Relaxed structures from a DFT study of a Si vacancy near the interface of HfO2 on Si(001)

They can include metastable forms and reference structures, such as a clean host or a free molecule. Learned potentials proposed many of the starting structures, and made any amorphous part.

A periodic cell (H4Hf39O90Si103), relaxed in r2SCAN:
236
Lattice="10.8885 0 0 0 10.8885 0 -0.3885 -0.5417 31.6355" pbc="T T T"
O 1.287 4.164 0.245
O 1.421 9.371 0.154
Si 7.698 8.376 0.377
Si 0.23 10.477 0.418
Si 2.476 3.06 0.538
Si 5.419 10.713 0.45
Si 7.534 3.175 0.724
Si 5.902 4.961 0.731
Si 0.057 5.176 0.665
Si 2.469 8.225 0.686
Si 1.316 1.307 1.689
Si 9.402 9.459 1.697
Si 6.633 1.333 1.843
Si 9.394 4.003 1.936
Si 4.059 4.083 1.929
Si 6.78 6.783 1.896
Si 4.01 9.486 1.896
Si 1.227 6.741 1.967
Si 8.111 -0.025 3.118
Si 2.643 0.012 3.189
Si 10.823 2.594 3.165
Si 5.379 8.116 3.24
Si 10.721 8.143 3.209
Si 5.325 2.655 3.292
Si 2.683 5.437 3.272
Si 8.15 5.465 3.293
Si 1.3 4.006 4.54
Si 1.257 9.51 4.534
Si 6.77 9.508 4.537
Si 3.988 1.307 4.63
Si 9.466 1.284 4.56
Si 6.743 4.061 4.59
Si 4.017 6.791 4.635
Si 9.484 6.787 4.66
Si 5.404 -0.044 5.929
Si 8.132 2.683 5.922
Si -0.02 5.389 5.936
Si 2.631 8.16 5.938
Si -0.071 -0.049 5.951
Si 2.652 2.691 5.958
Si 5.388 5.416 5.973
Si 8.099 8.159 5.95
Si 1.317 1.312 7.3
Si 6.763 1.328 7.295
Si 4.029 4.045 7.329
Si 9.515 4.03 7.296
Si 1.315 6.755 7.317
Si 6.752 6.802 7.316
Si 4.03 9.499 7.29
Si 9.464 9.481 7.33
Si 8.144 5.418 8.617
Si 2.697 -0.028 8.665
Si 8.108 -0.035 8.676
Si 0.014 2.685 8.669
Si 5.407 2.678 8.679
Si 2.682 5.41 8.697
Si -0.052 8.115 8.678
Si 5.379 8.161 8.677
Si 9.537 1.309 9.978
Si 6.79 4.083 9.985
Si 9.489 6.729 10.033
Si 4.029 6.8 10.04
Si 1.341 9.486 10.011
Si 4.057 1.309 10.068
Si 1.396 3.998 10.092
Si 6.711 9.535 10.069
Si 8.215 2.722 11.266
Si 8.076 8.107 11.33
Si 0.011 -0.03 11.365
Si 0.002 5.365 11.385
Si 5.408 5.433 11.351
Si 2.685 8.167 11.421
Si 5.384 0.018 11.522
Si 2.789 2.647 11.522
Si 9.473 9.463 12.594
Si 6.876 1.488 12.702
Si 9.541 3.995 12.733
Si 1.373 6.716 12.73
Si 6.713 6.787 12.743
Si 1.329 1.298 12.844
Si 4.244 4.047 12.861
Si 3.974 9.507 12.902
Si 8.252 0.068 13.899
Si 10.677 7.962 13.927
Si 7.919 5.174 13.957
Si 6.212 3.312 14.118
Si 2.777 5.362 14.123
Si -0.07 2.602 14.199
Si 5.327 8.082 14.21
Si 2.486 -0.148 14.329
Si 6.748 9.725 15.144
Si 9.334 6.611 15.346
Si 1.067 9.202 15.428
Si 9.313 1.352 15.526
Si 1.322 4.07 15.461
Si 4.056 6.601 15.695
Si 3.317 0.76 16.409
Si 8.079 8.317 16.387
Si 6.489 3.104 16.463
Si 10.376 10.486 16.59
Si 5.553 0.136 16.713
Si 0.256 5.784 16.665
Si 1.998 7.449 16.668
H 7.859 3.561 16.8
Si 2.728 3.021 17.051
O 6.243 1.595 17.158
O 9.149 9.403 17.229
Si 5.162 4.964 17.25
O 6.973 7.565 17.285
O 2.663 0.027 17.78
O 3.846 4.059 17.822
O 5.317 9.945 17.986
H 2.053 7.916 18.079
O -0.157 0.113 18.153
O -0.141 5.327 18.179
O 2.083 2.637 18.511
O 5.724 5.721 18.607
Hf 5.931 7.944 18.931
Hf 9.072 10.221 19.28
O 7.601 8.93 19.418
Hf 3.705 10.099 19.375
Hf 0.993 1.287 19.497
O 3.864 7.977 19.5
O 7.93 0.89 19.847
O 10.513 2.728 19.801
Hf 10.026 4.79 19.925
O 8.488 6.12 19.93
O 4.158 1.175 19.962
O 5.818 3.076 20.075
Hf 3.75 3.288 20.143
O 9.928 8.731 20.375
O 1.988 10.396 20.423
O 2.348 4.708 20.539
Hf 6.735 4.965 20.464
O 8.401 3.719 20.588
O 10.354 0.324 20.743
O 5.305 9.902 20.65
Hf 6.096 1.03 20.762
O 6.354 7.157 20.758
O 1.966 2.097 21.129
O 4.702 5.168 21.074
Hf 3.257 6.742 21.113
Hf 8.186 7.839 21.205
Hf 9.146 1.983 21.352
O 0.171 5.28 21.56
O 1.391 7.684 21.595
Hf 0.525 9.521 21.558
O 7.537 9.884 21.893
O 7.246 1.945 22.211
O 3.904 2.996 22.245
Hf 1.568 3.908 22.305
O 4.154 7.985 22.291
O 6.814 4.962 22.514
O 9.036 6.432 22.493
O 5.08 0.572 22.641
O 10.587 2.833 22.557
Hf 3.037 1.03 22.706
Hf 5.604 9.237 22.745
O 2.965 5.581 22.948
Hf 0.061 6.758 23.044
O 1.157 -0.103 23.071
O 10.143 8.787 23.054
Hf 4.897 4.603 23.215
O 7.282 7.993 23.277
O 9.224 0.723 23.369
O 2.009 2.332 23.751
Hf 8.49 9.781 23.767
Hf 0.14 1.504 24.073
Hf 6.651 1.565 24.112
O 0.802 5.067 24.074
Hf 7.736 6.03 24.055
O 3.242 -0.254 24.425
O 5.841 3.307 24.422
O 1.562 7.771 24.36
O 6.556 10.422 24.41
O 5.631 6.054 24.518
O 4.901 8.623 24.776
O 9.877 6.66 24.89
Hf 2.558 6.06 24.979
O 3.572 4.306 25.086
O 8.479 4.439 25.231
Hf 1.631 9.583 25.301
O 0.168 2.868 25.53
O 5.024 1.377 25.609
O 0.656 0.394 25.738
O 7.901 1.553 25.739
O 8.75 9.631 25.744
Hf 10.453 4.823 25.8
O 7.584 7.06 25.872
Hf 4.71 10.31 25.895
Hf 5.612 7.307 26.126
Hf 4.334 3.067 26.393
O 3.599 6.876 26.527
O 1.347 5.696 26.566
Hf 9.347 7.789 26.606
O 0.281 8.734 26.744
O 3 9.53 26.799
Hf 7.753 3.313 26.875
O 5.908 4.237 26.893
O 6.171 9.247 27.055
Hf 7.947 -0.112 27.343
O 2.459 2.729 27.334
Hf 0.441 1.841 27.358
O 9.736 3.403 27.367
O 9.833 6.011 27.546
O 9.777 0.519 27.859
O 4.445 0.34 27.973
O 7.05 1.723 28.025
O 6.073 6.772 28.139
Hf 2.28 6.677 28.156
O 8.841 8.926 28.248
O 1.398 0.241 28.523
O 4.696 2.981 28.741
O 3.634 5.303 28.707
Hf -0.108 9.75 28.696
O 7.788 4.342 28.76
Hf 5.816 4.921 28.893
Hf 3.096 9.951 28.854
O 1.607 8.484 28.998
O 0.491 2.97 29.093
Hf 10.045 4.632 29.051
O 6.899 -0.407 29.204
Hf 2.468 3.621 29.168
O 1.154 5.367 29.197
Hf 6.354 8.506 29.219
Hf 5.583 1.2 29.299
O 4.359 8.479 29.268
O 7.517 7.36 30.475
O 10.248 10.243 30.541
O 4.445 -0.021 30.684
O 2.81 2.395 30.713
O 5.381 4.86 30.811
H 7.342 2.299 30.877
O 9.794 5.103 30.952
H 2.721 7.014 31.151
O 6.135 9.017 31.562

A periodic cell (H4Hf39O90Si103, charge -1, net moment 1 μB), relaxed in r2SCAN:
236
Lattice="10.8885 0 0 0 10.8885 0 -0.3885 -0.5417 31.6355" pbc="T T T"
O 1.351 9.35 0.153
O 1.213 4.155 0.265
Si 7.653 8.383 0.379
Si 0.176 10.475 0.399
Si 5.38 10.716 0.435
Si 2.421 3.072 0.54
Si 7.463 3.174 0.737
Si 5.845 4.969 0.719
Si -0.004 5.188 0.651
Si 2.41 8.219 0.689
Si 1.251 1.312 1.673
Si 9.344 9.473 1.695
Si 6.556 1.335 1.856
Si 9.323 4.022 1.926
Si 3.993 4.103 1.927
Si 6.713 6.793 1.888
Si 3.947 9.5 1.88
Si 1.157 6.746 1.971
Si 8.038 -0.023 3.121
Si 10.749 2.601 3.147
Si 2.568 0.017 3.176
Si 5.304 8.122 3.228
Si 10.647 8.151 3.209
Si 5.236 2.661 3.293
Si 2.607 5.442 3.277
Si 8.07 5.473 3.293
Si 9.383 1.303 4.549
Si 1.214 4.011 4.538
Si 1.178 9.526 4.528
Si 6.686 9.509 4.534
Si 3.887 1.315 4.634
Si 6.651 4.07 4.581
Si 3.936 6.806 4.629
Si 9.4 6.801 4.661
Si 5.311 -0.042 5.919
Si 10.727 -0.033 5.941
Si 8.037 2.696 5.909
Si 10.779 5.395 5.934
Si 2.547 8.176 5.927
Si 2.542 2.692 5.973
Si 5.292 5.419 5.967
Si 8.005 8.161 5.959
Si 1.183 1.331 7.328
Si 6.664 1.338 7.276
Si 3.929 4.049 7.327
Si 9.404 4.044 7.288
Si 1.233 6.769 7.302
Si 6.656 6.791 7.319
Si 3.937 9.509 7.29
Si 9.37 9.507 7.322
Si 8.037 5.406 8.635
Si 10.74 8.128 8.65
Si 2.598 -0.007 8.656
Si 8.002 -0.009 8.669
Si 5.313 2.679 8.668
Si 10.736 2.704 8.7
Si 2.578 5.416 8.69
Si 5.278 8.147 8.67
Si 9.336 1.36 10.049
Si 6.678 4.063 10.011
Si 3.954 6.767 10.044
Si 9.386 6.758 10.01
Si 1.233 9.501 9.981
Si 6.613 9.542 10.035
Si 3.935 1.347 10.058
Si 1.248 4.032 10.076
Si -0.106 0.008 11.312
Si 7.986 8.133 11.313
Si 7.977 2.715 11.447
Si 5.319 5.385 11.385
Si 10.746 5.4 11.388
Si 2.566 8.131 11.359
Si 5.258 -0.007 11.461
Si 2.722 2.776 11.483
Si 9.434 9.462 12.572
Si 1.256 1.365 12.693
Si 1.291 6.707 12.725
Si 6.675 6.753 12.71
Si 6.571 1.405 12.847
Si 9.398 4.053 12.785
Si 3.89 9.451 12.78
Si 4.264 3.997 12.964
Si 8.063 -0.031 13.821
Si 10.7 8.062 13.931
Si 2.459 -0.077 14.092
Si -0.033 2.726 14.106
Si 2.743 5.385 14.083
Si 7.976 5.374 14.126
Si 5.227 8.007 14.088
Si 5.845 2.033 15.116
Si 6.097 4.315 15.105
Si 6.675 9.498 15.098
Si 9.341 1.35 15.233
Si 9.45 6.724 15.396
Si 1.056 9.408 15.379
Si 1.36 4.103 15.498
Si 3.731 1.136 15.613
Si 3.89 6.748 15.661
H 8.55 2.242 16.123
Si 8.114 8.318 16.417
Si 10.31 -0.274 16.538
Si 5.411 -0.151 16.622
O 6.381 1.239 16.566
Si 1.945 7.662 16.642
Si 0.341 5.862 16.693
Si 2.902 2.947 16.91
Si 5.122 5.214 17.084
O 9.142 9.509 17.18
O 7.019 7.611 17.352
O 4.065 3.972 17.577
O 10.598 0.406 18.017
H 2.118 8.11 18.045
O 5.118 9.891 18.021
O -0.011 5.409 18.211
O 2.354 2.385 18.357
O 5.744 5.727 18.526
Hf 5.977 7.989 19.007
Hf 9.205 10.235 19.283
Hf 0.977 1.393 19.45
O 7.703 8.981 19.416
O 3.903 7.889 19.566
O 1.671 10.3 19.55
Hf 3.677 9.993 19.705
O 8.04 0.899 19.835
O 10.556 2.837 19.769
O 8.58 6.162 19.849
O 4.304 1.062 19.931
Hf 10.109 4.864 19.942
O 5.941 3.007 20.048
Hf 3.905 3.172 20.151
O 10.101 8.753 20.292
Hf 6.807 4.962 20.413
O 2.457 4.568 20.476
O 8.48 3.776 20.6
O 6.507 7.128 20.736
O 5.466 9.738 20.655
O 10.454 0.381 20.77
Hf 6.224 0.914 20.769
O 4.794 5.07 21.032
O 2.052 1.962 21.072
Hf 3.327 6.621 21.122
Hf 8.371 7.852 21.16
Hf 9.194 2.022 21.345
O 0.325 5.278 21.536
Hf 0.843 9.583 21.465
O 1.504 7.651 21.57
O 2.943 10.073 21.636
O 7.611 9.912 21.89
O 7.31 1.951 22.169
O 4.002 2.902 22.216
Hf 1.652 3.811 22.271
O 4.408 7.669 22.323
O 9.124 6.354 22.42
O -0.249 2.825 22.545
O 6.885 4.95 22.474
O 5.233 0.505 22.652
Hf 3.186 0.887 22.727
Hf 5.684 9.122 22.744
O 10.168 8.739 22.842
O 3.02 5.443 22.924
Hf 0.147 6.768 22.99
Hf 5.001 4.532 23.194
O 7.396 7.968 23.24
O 1.053 -0.245 23.258
O 9.197 0.775 23.409
O 2.019 2.263 23.679
Hf 8.608 9.758 23.709
Hf 7.816 6.011 24.004
Hf 0.188 1.484 24.078
Hf 6.786 1.494 24.079
O 0.852 5.046 24.054
O 1.629 7.737 24.339
O 5.972 3.248 24.37
O 6.655 10.363 24.432
O 3.293 -0.234 24.488
O 5.71 5.995 24.504
O 9.928 6.663 24.837
O 4.949 8.595 24.752
Hf 2.61 5.997 24.938
O 3.652 4.242 25.083
O 8.534 4.425 25.208
Hf 1.653 9.589 25.252
O 0.233 2.865 25.534
O 5.132 1.349 25.601
O 8.849 9.621 25.703
O 0.717 0.408 25.79
O 7.985 1.521 25.767
Hf 10.505 4.811 25.761
O 7.64 7.046 25.835
Hf 4.783 10.285 25.884
Hf 5.664 7.261 26.089
Hf 4.371 3.001 26.403
O 1.402 5.662 26.539
O 3.652 6.831 26.486
Hf 9.401 7.778 26.563
O 0.34 8.716 26.722
Hf 7.792 3.293 26.846
O 3.051 9.493 26.779
O 5.933 4.191 26.886
O 6.223 9.205 27.046
Hf 8.002 -0.126 27.306
O 2.498 2.699 27.341
Hf 0.472 1.832 27.354
O 9.769 3.389 27.356
O 9.886 5.999 27.509
O 4.491 0.329 27.94
O 9.815 0.5 27.863
O 7.099 1.711 28.026
Hf 2.323 6.667 28.11
O 6.107 6.739 28.11
O 8.891 8.902 28.213
O 1.431 0.224 28.545
O 7.821 4.335 28.739
O 3.667 5.292 28.681
Hf -0.074 9.724 28.684
O 4.727 2.957 28.757
Hf 3.121 9.931 28.794
Hf 5.849 4.894 28.876
Hf 10.082 4.631 29.02
O 1.64 8.462 28.988
O 0.523 2.977 29.092
O 6.935 -0.437 29.184
Hf 2.497 3.622 29.157
O 1.192 5.369 29.177
Hf 6.369 8.485 29.177
Hf 5.631 1.172 29.28
O 4.387 8.461 29.254
O 7.498 7.362 30.484
O 10.219 10.232 30.516
O 4.45 -0.014 30.661
O 2.786 2.428 30.735
O 5.373 4.859 30.795
H 7.277 2.287 30.892
O 9.78 5.117 30.917
H 2.671 6.997 31.168
O 6.106 9.025 31.577

A periodic cell (H4Hf39O90Si103, charge -1, net moment 1 μB), relaxed in r2SCAN:
236
Lattice="10.8885 0 0 0 10.8885 0 -0.3885 -0.5417 31.6355" pbc="T T T"
O 1.335 9.334 0.153
O 1.201 4.14 0.265
Si 7.642 8.371 0.376
Si 0.166 10.465 0.399
Si 5.367 10.705 0.431
Si 2.412 3.062 0.535
Si 7.45 3.163 0.736
Si 5.833 4.959 0.719
Si 10.875 5.177 0.652
Si 2.398 8.206 0.687
Si 1.243 1.3 1.672
Si 9.333 9.46 1.691
Si 6.544 1.323 1.852
Si 9.312 4.01 1.924
Si 3.981 4.09 1.925
Si 6.702 6.781 1.888
Si 3.935 9.488 1.877
Si 1.148 6.732 1.972
Si 8.024 -0.039 3.115
Si 10.736 2.587 3.144
Si 2.556 0.003 3.174
Si 5.29 8.107 3.225
Si 10.634 8.137 3.205
Si 5.223 2.647 3.29
Si 2.595 5.425 3.276
Si 8.057 5.458 3.292
Si 9.369 1.285 4.543
Si 1.2 3.996 4.535
Si 1.165 9.51 4.524
Si 6.674 9.493 4.531
Si 3.876 1.301 4.632
Si 6.637 4.053 4.58
Si 3.924 6.788 4.626
Si 9.388 6.787 4.658
Si 5.297 -0.06 5.915
Si 10.712 -0.051 5.937
Si 8.018 2.67 5.905
Si 10.763 5.377 5.93
Si 2.532 8.155 5.921
Si 2.528 2.676 5.969
Si 5.279 5.404 5.968
Si 7.992 8.146 5.958
Si 1.17 1.311 7.32
Si 6.648 1.312 7.28
Si 3.915 4.032 7.325
Si 9.382 4.022 7.276
Si 1.215 6.753 7.297
Si 6.645 6.777 7.32
Si 3.926 9.485 7.28
Si 9.355 9.491 7.323
Si 2.582 -0.037 8.639
Si 8.02 5.378 8.63
Si 7.987 -0.034 8.681
Si 5.295 2.657 8.665
Si 10.711 2.682 8.685
Si 2.563 5.406 8.683
Si 5.267 8.134 8.67
Si 10.721 8.107 8.651
Si 3.91 1.315 10.041
Si 1.212 4.023 10.049
Si 6.657 4.044 10.01
Si 9.367 6.726 10.005
Si 3.947 6.752 10.038
Si 1.219 9.483 9.976
Si 9.319 1.347 10.05
Si 6.6 9.516 10.058
Si -0.134 -0.022 11.307
Si 7.952 8.059 11.326
Si 2.64 2.727 11.428
Si 5.25 5.314 11.386
Si 10.741 5.392 11.396
Si 2.565 8.122 11.353
Si 5.251 0 11.471
Si 7.967 2.71 11.451
Si 9.427 9.396 12.543
Si 1.212 1.334 12.704
Si 1.314 6.688 12.726
Si 6.613 6.678 12.723
Si 9.386 4.052 12.795
Si 3.881 9.453 12.776
Si 6.58 1.407 12.866
Si 4.19 3.815 12.865
Si 8.058 -0.09 13.774
Si -0.134 8.082 13.932
Si 2.761 5.283 14.025
Si 2.484 -0.052 14.107
Si -0.078 2.708 14.133
Si 5.22 7.999 14.079
Si 8.004 5.399 14.156
Si 5.899 2.09 15.118
Si 6.676 9.477 15.093
Si 9.316 1.256 15.18
Si 9.488 6.763 15.383
Si 1.111 9.41 15.406
Si 1.355 4.081 15.492
Si 3.785 1.177 15.611
Si 3.927 6.664 15.593
Si 6.833 4.156 15.792
Si 8.123 8.316 16.427
Si 10.316 -0.28 16.542
Si 5.439 -0.143 16.619
O 6.433 1.219 16.566
Si 2.006 7.605 16.613
Si 0.354 5.853 16.68
H 7.892 3.732 16.77
Si 2.918 2.955 16.911
Si 5.169 5.218 17.119
O 9.154 9.505 17.189
O 7.035 7.602 17.368
O 4.087 3.985 17.56
O 10.604 0.42 18.012
H 2.217 8.029 18.018
O 5.132 9.897 18.018
O -0.007 5.421 18.203
O 2.37 2.403 18.362
O 5.688 5.791 18.576
Hf 5.984 8.009 19.022
Hf 9.212 10.253 19.282
Hf 0.983 1.41 19.445
O 7.713 8.997 19.421
O 1.68 10.316 19.542
O 3.907 7.918 19.583
Hf 3.685 10.016 19.702
O 8.046 0.916 19.841
O 10.561 2.854 19.768
O 4.318 1.083 19.931
Hf 10.109 4.881 19.936
O 8.577 6.18 19.851
O 5.949 3.037 20.048
Hf 3.914 3.188 20.164
O 10.112 8.772 20.289
Hf 6.813 4.985 20.438
O 2.468 4.586 20.479
O 8.487 3.795 20.609
O 5.475 9.759 20.657
O 10.464 0.399 20.768
Hf 6.232 0.93 20.774
O 6.514 7.158 20.762
O 2.058 1.979 21.07
O 4.801 5.088 21.059
Hf 3.334 6.64 21.129
Hf 8.384 7.876 21.169
Hf 9.199 2.039 21.346
O 0.327 5.293 21.531
Hf 0.85 9.599 21.462
O 1.509 7.666 21.574
O 2.946 10.093 21.632
O 7.621 9.924 21.894
O 7.315 1.967 22.174
O 4.011 2.911 22.222
Hf 1.653 3.826 22.27
O 4.406 7.689 22.336
O 9.127 6.367 22.423
O -0.244 2.84 22.546
O 6.893 4.957 22.49
O 5.238 0.516 22.657
Hf 3.19 0.899 22.731
Hf 5.694 9.132 22.746
O 10.169 8.751 22.838
O 3.019 5.457 22.929
Hf 0.15 6.78 22.99
Hf 5.001 4.545 23.207
O 1.057 -0.232 23.258
O 7.407 7.985 23.254
O 9.203 0.79 23.412
O 2.024 2.279 23.679
Hf 8.615 9.773 23.716
Hf 7.824 6.027 24.012
Hf 0.194 1.497 24.078
Hf 6.788 1.506 24.083
O 0.851 5.058 24.055
O 1.629 7.75 24.342
O 5.971 3.257 24.383
O 6.662 10.376 24.434
O 3.295 -0.223 24.491
O 5.715 6.009 24.509
O 9.929 6.675 24.84
O 4.956 8.608 24.756
Hf 2.609 6.01 24.942
O 3.655 4.258 25.087
O 8.537 4.436 25.214
Hf 1.655 9.6 25.256
O 0.237 2.876 25.536
O 5.134 1.357 25.606
O 8.852 9.631 25.709
O 0.717 0.419 25.79
O 7.986 1.53 25.772
Hf 10.508 4.822 25.764
O 7.644 7.055 25.845
Hf 4.783 10.295 25.889
Hf 5.667 7.273 26.093
Hf 4.377 3.013 26.403
O 1.405 5.673 26.544
O 3.654 6.845 26.488
Hf 9.404 7.787 26.569
O 0.342 8.728 26.725
O 3.051 9.506 26.781
Hf 7.796 3.3 26.85
O 5.938 4.2 26.892
O 6.225 9.214 27.051
Hf 8.004 -0.12 27.313
O 2.502 2.707 27.34
Hf 0.475 1.84 27.355
O 9.773 3.397 27.358
O 9.889 6.008 27.513
O 4.494 0.334 27.945
O 9.817 0.51 27.866
O 7.099 1.716 28.031
Hf 2.331 6.678 28.116
O 6.109 6.745 28.111
O 8.894 8.911 28.218
O 1.433 0.233 28.547
O 7.824 4.34 28.743
O 3.673 5.298 28.679
Hf -0.072 9.733 28.685
O 4.73 2.962 28.759
Hf 3.121 9.941 28.801
Hf 5.854 4.9 28.88
Hf 10.089 4.639 29.022
O 1.639 8.472 28.992
O 0.528 2.985 29.091
O 6.934 -0.433 29.192
Hf 2.503 3.627 29.157
O 1.198 5.378 29.181
O 4.378 8.455 29.244
Hf 6.362 8.489 29.18
Hf 5.633 1.178 29.285
O 7.487 7.352 30.481
O 10.217 10.235 30.518
O 4.437 -0.025 30.656
O 2.782 2.426 30.732
O 5.364 4.854 30.797
H 7.263 2.279 30.889
O 9.777 5.116 30.919
H 2.659 6.985 31.165
O 6.094 9.014 31.572

A periodic cell (H4Hf39O90Si103, charge -2), relaxed in r2SCAN:
236
Lattice="10.8885 0 0 0 10.8885 0 -0.3885 -0.5417 31.6355" pbc="T T T"
O 1.351 9.338 0.146
O 1.207 4.143 0.262
Si 7.65 8.374 0.375
Si 0.174 10.46 0.395
Si 5.388 10.718 0.442
Si 2.414 3.058 0.536
Si 10.879 5.177 0.649
Si 7.462 3.163 0.738
Si 5.842 4.956 0.717
Si 2.413 8.21 0.686
Si 1.248 1.297 1.674
Si 9.345 9.456 1.693
Si 6.564 1.326 1.865
Si 9.321 4.011 1.929
Si 3.99 4.084 1.923
Si 6.71 6.78 1.887
Si 3.95 9.492 1.878
Si 1.159 6.734 1.967
Si 8.041 -0.042 3.122
Si 10.744 2.586 3.15
Si 2.568 0.003 3.178
Si 5.301 8.109 3.229
Si 10.649 8.135 3.209
Si 5.235 2.648 3.295
Si 2.605 5.424 3.273
Si 8.065 5.459 3.297
Si 1.213 3.996 4.539
Si 1.177 9.509 4.531
Si 6.687 9.492 4.536
Si 3.892 1.3 4.637
Si 9.382 1.281 4.553
Si 6.646 4.054 4.588
Si 3.934 6.787 4.629
Si 9.4 6.786 4.663
Si 5.312 -0.062 5.926
Si 10.727 -0.051 5.947
Si 8.025 2.665 5.911
Si 10.775 5.376 5.937
Si 2.545 8.153 5.929
Si 2.545 2.678 5.973
Si 5.29 5.407 5.977
Si 8.007 8.147 5.964
Si 1.193 1.31 7.324
Si 6.66 1.309 7.299
Si 3.926 4.035 7.337
Si 9.394 4.014 7.276
Si 1.227 6.753 7.309
Si 6.66 6.779 7.328
Si 3.943 9.478 7.29
Si 9.369 9.49 7.333
Si 2.6 -0.041 8.647
Si 8.032 5.37 8.63
Si 8.007 -0.035 8.701
Si 5.3 2.658 8.681
Si 10.732 2.68 8.683
Si 2.576 5.41 8.702
Si 5.287 8.133 8.689
Si 10.733 8.108 8.665
Si 6.673 4.043 10.019
Si 9.373 6.718 10.008
Si 1.237 9.483 9.988
Si 3.912 1.316 10.059
Si 9.358 1.347 10.058
Si 1.21 4.031 10.061
Si 3.966 6.75 10.062
Si 6.61 9.524 10.083
Si -0.102 -0.025 11.332
Si 7.956 8.037 11.33
Si 2.618 2.719 11.44
Si 7.997 2.704 11.438
Si 5.256 5.291 11.414
Si -0.14 5.402 11.417
Si 2.59 8.134 11.373
Si 5.281 0.037 11.498
Si 9.462 9.349 12.521
Si 1.356 6.677 12.74
Si 1.223 1.335 12.765
Si 9.392 4.052 12.806
Si 6.613 6.669 12.751
Si 3.896 9.486 12.795
Si 6.624 1.45 12.892
Si 4.201 3.749 12.871
Si 8.105 -0.118 13.717
Si -0.077 8.101 13.939
Si 2.775 5.24 14.043
Si 5.219 8.017 14.089
Si 2.589 0.029 14.179
Si -0.148 2.663 14.167
Si 8.014 5.399 14.187
Si 6.66 9.53 15.08
Si 9.05 1.365 15.227
Si 9.495 6.802 15.369
Si 1.096 9.515 15.408
Si 6.547 1.953 15.45
Si 1.328 4.061 15.502
Si 4.031 1.329 15.553
Si 3.893 6.69 15.592
Si 6.895 4.23 15.934
Si 8.102 8.349 16.402
Si 10.214 -0.177 16.486
Si 1.966 7.666 16.593
Si 5.432 -0.139 16.689
Si 0.348 5.878 16.665
Si 2.954 2.954 16.891
O 6.537 1.086 16.98
H 7.954 4.109 17
Si 5.135 5.262 17.135
O 9.129 9.535 17.176
O 7.035 7.621 17.363
O 4.058 4.032 17.617
O 10.561 0.468 17.987
H 2.212 8.03 18.01
O 5.055 9.811 18.02
O -0.008 5.459 18.2
O 2.392 2.384 18.349
O 5.665 5.834 18.598
Hf 5.965 8.011 19.007
Hf 9.19 10.264 19.246
Hf 0.962 1.414 19.402
O 7.688 9.013 19.421
O 1.65 10.321 19.525
O 3.877 7.911 19.602
Hf 3.654 10.005 19.687
O 8.033 0.92 19.849
O 10.555 2.872 19.76
O 8.554 6.198 19.846
O 4.293 1.078 19.928
Hf 10.089 4.896 19.908
O 5.92 3.046 20.038
Hf 3.884 3.189 20.107
O 10.092 8.786 20.261
Hf 6.787 5.004 20.424
O 2.445 4.588 20.465
O 8.461 3.805 20.577
O 5.443 9.768 20.657
O 10.448 0.411 20.75
Hf 6.209 0.941 20.755
O 6.495 7.182 20.78
O 2.034 1.982 21.048
O 4.777 5.099 21.052
Hf 3.304 6.638 21.119
Hf 8.37 7.891 21.156
Hf 9.179 2.053 21.315
Hf 0.816 9.606 21.441
O 0.301 5.291 21.516
O 1.473 7.669 21.567
O 2.906 10.1 21.624
O 7.59 9.922 21.897
O 7.297 1.98 22.157
O 3.984 2.916 22.196
Hf 1.63 3.816 22.241
O 4.368 7.688 22.34
O 9.098 6.362 22.416
O -0.267 2.836 22.539
O 6.867 4.957 22.479
O 5.224 0.53 22.647
Hf 3.18 0.912 22.698
Hf 5.671 9.12 22.724
O 10.122 8.741 22.808
O 2.99 5.446 22.922
Hf 0.121 6.776 22.974
Hf 4.974 4.537 23.185
O 1.006 -0.259 23.266
O 7.382 7.984 23.264
O 9.168 0.792 23.415
O 2 2.267 23.659
Hf 8.586 9.771 23.708
O 0.821 5.056 24.044
Hf 7.792 6.027 23.999
Hf 0.168 1.492 24.062
Hf 6.771 1.508 24.059
O 1.601 7.743 24.335
O 5.955 3.257 24.366
O 6.63 10.379 24.433
O 3.275 -0.224 24.468
O 5.682 6.004 24.501
O 4.933 8.602 24.748
O 9.902 6.675 24.831
Hf 2.582 6.001 24.924
O 3.627 4.247 25.079
O 8.511 4.432 25.202
Hf 1.635 9.604 25.226
O 0.211 2.871 25.523
O 5.107 1.363 25.593
Hf 10.479 4.817 25.748
O 8.823 9.626 25.702
O 0.701 0.419 25.784
O 7.958 1.527 25.767
O 7.615 7.041 25.849
Hf 4.77 10.297 25.863
Hf 5.638 7.268 26.084
Hf 4.348 3.009 26.398
O 1.377 5.657 26.53
O 3.624 6.834 26.481
Hf 9.377 7.783 26.557
O 0.317 8.727 26.713
Hf 7.767 3.3 26.836
O 3.036 9.501 26.76
O 5.909 4.201 26.883
O 6.204 9.216 27.042
Hf 7.977 -0.116 27.3
Hf 0.449 1.837 27.342
O 2.473 2.704 27.336
O 9.744 3.39 27.348
O 9.868 6.004 27.504
O 4.473 0.34 27.934
O 9.795 0.503 27.858
O 7.081 1.723 28.027
Hf 2.29 6.66 28.097
O 6.073 6.749 28.112
O 8.868 8.904 28.212
O 1.412 0.226 28.537
O 7.8 4.346 28.732
O 3.641 5.297 28.683
Hf -0.093 9.727 28.67
O 4.703 2.964 28.751
Hf 3.102 9.931 28.763
Hf 5.825 4.9 28.871
Hf 10.054 4.631 29.012
O 1.625 8.458 28.97
O 0.497 2.976 29.086
O 6.921 -0.426 29.179
Hf 2.473 3.62 29.154
O 1.166 5.367 29.173
Hf 6.362 8.495 29.175
Hf 5.609 1.179 29.278
O 4.383 8.494 29.269
O 7.487 7.357 30.477
O 10.216 10.219 30.512
O 4.466 0.012 30.681
O 2.767 2.417 30.724
O 5.364 4.848 30.793
H 7.275 2.275 30.892
O 9.769 5.103 30.917
H 2.671 6.989 31.162
O 6.11 9.025 31.578
